Ag3AuSn (Cm)

Ag3AuSn was derived from Ag4Sn (I4/m; itself a constructed crystal) by replacing 25% of the Ag by Au in an ordered pattern.

Method
The geometry is from r2SCAN (our DFT code, 500 eV cutoff) under symmetry constraints. Values from PBEsol (our DFT code) and the machine-learned potential MACE-MPA-0 follow a separate relaxation.

Computing times, on virtual CPUs of a shared AMD EPYC server
Method | k-points | One run
r2SCAN (our DFT code) | 11×11×11 | 5.2 min on 1 CPU
PBEsol (our DFT code) | 11×11×11 | 2.7 min on 1 CPU
r2SCAN-L (VASP) | 11×11×11 | not given
r2SCAN+rVV10 (VASP) | 11×11×11 | not given
MACE-MPA-0 | n/a | under 1 s on 1 CPU
One run is the wall time to compute the 5-atom cell from scratch, at fixed geometry with those k-points, plus any analysis of its bands, orbitals and charges, which differs between methods.

The density of states is a broadened average over interpolated bands, and can be 20% or more from the value at the Fermi level itself.

Properties
Property | Method and value
Formation energy (eV/atom) | r2SCAN gives −0.017, PBEsol gives −0.066, MACE-MPA-0 gives −0.054
Volume per atom (Å³) | r2SCAN gives 18.52, PBEsol gives 17.87, MACE-MPA-0 gives 19.13
Bulk modulus (GPa) | PBEsol gives 112, MACE-MPA-0 gives 76
Density of states within 0.4 eV of E_F (states/eV per atom) | r2SCAN gives 0.26, PBEsol gives 0.28
Shear modulus (GPa) | PBEsol gives 25, MACE-MPA-0 gives 17
Debye temperature from elasticity (K) | PBEsol gives 187, MACE-MPA-0 gives 155

It has no band gap in r2SCAN.

Stability
At 0 K, r2SCAN finds no imaginary vibration at the zone centre. Its r2SCAN energy of mixing from Ag4Sn and Au4Sn in the I4/m structure is −36 meV/atom.

Structure
The crystal is monoclinic (Cm). Its primitive cell in POSCAR format:
Ag3AuSn
1.0
-3.4513 3.2747 2.1452
3.4513 -3.2747 2.1452
3.3 3.1231 -2.1452
Au Ag Sn
1 3 1
Direct
0.201 0.3944 0.5954
0.8097 0.5945 0.4042
0.6007 0.199 0.7997
0.3966 0.8074 0.204
0.992 0.0047 0.9967